Relaxed crystal structures

HfZr4N (C2/c), relaxed in r2SCAN:
{"group": "C2/c", "cell": {"a": 10.889, "b": 5.737, "c": 8.21, "beta": 110.81}, "sites": [["Hf", "4e", 0, 0.8552, 0.25], ["Zr", "8f", 0.9036, 0.3275, 0.0501], ["Zr", "8f", 0.8002, 0.8504, 0.8502], ["N", "4a", 0, 0, 0]]}

HfZr4N (C2/c), relaxed in PBEsol:
{"group": "C2/c", "cell": {"a": 10.787, "b": 5.634, "c": 8.15, "beta": 110.94}, "sites": [["Hf", "4e", 0, 0.8517, 0.25], ["Zr", "8f", 0.9019, 0.3286, 0.0495], ["Zr", "8f", 0.8013, 0.8442, 0.8511], ["N", "4a", 0, 0, 0]]}

ScZr4N (C2/c), relaxed in r2SCAN:
{"group": "C2/c", "cell": {"a": 10.916, "b": 5.706, "c": 8.269, "beta": 110.46}, "sites": [["Sc", "4e", 0, 0.8504, 0.25], ["Zr", "8f", 0.8995, 0.325, 0.0474], ["Zr", "8f", 0.8061, 0.839, 0.855], ["N", "4a", 0, 0, 0]]}

ScZr4N (C2/c), no spin, relaxed in r2SCAN:
{"group": "C2/c", "cell": {"a": 14.475, "b": 5.6, "c": 6.209, "beta": 103.87}, "sites": [["Sc", "4e", 0, 0.0813, 0.25], ["Zr", "8f", 0.1049, 0.4277, 0.9483], ["Zr", "8f", 0.2039, 0.0682, 0.6694], ["N", "4c", 0.25, 0.25, 0]]}

Zr4TiN (C2/c), relaxed in r2SCAN:
{"group": "C2/c", "cell": {"a": 10.736, "b": 5.824, "c": 7.85, "beta": 110.29}, "sites": [["Ti", "4e", 0, 0.8786, 0.25], ["Zr", "8f", 0.9115, 0.3254, 0.0519], ["Zr", "8f", 0.7947, 0.8714, 0.8443], ["N", "4a", 0, 0, 0]]}

Zr4GeSi (P4/mcc), relaxed in r2SCAN:
{"group": "P4/mcc", "cell": {"a": 6.648, "c": 5.355}, "sites": [["Zr", "8m", 0.1543, 0.6598, 0], ["Si", "2a", 0, 0, 0.25], ["Ge", "2c", 0.5, 0.5, 0.25]]}

Zr4TiN (C2/m), relaxed in r2SCAN:
{"group": "C2/m", "cell": {"a": 5.621, "b": 16.056, "c": 5.081, "beta": 89.05}, "sites": [["Ti", "4i", 0.8583, 0, 0.2339], ["Zr", "8j", 0.3246, 0.095, 0.2573], ["Zr", "8j", 0.834, 0.196, 0.2491], ["N", "4g", 0, 0.0954, 0]]}

Zr4VN (C2/c), relaxed in r2SCAN:
{"group": "C2/c", "cell": {"a": 10.643, "b": 5.802, "c": 7.725, "beta": 110.22}, "sites": [["V", "4e", 0, 0.8798, 0.25], ["Zr", "8f", 0.9098, 0.3246, 0.0506], ["Zr", "8f", 0.7937, 0.8693, 0.8454], ["N", "4a", 0, 0, 0]]}
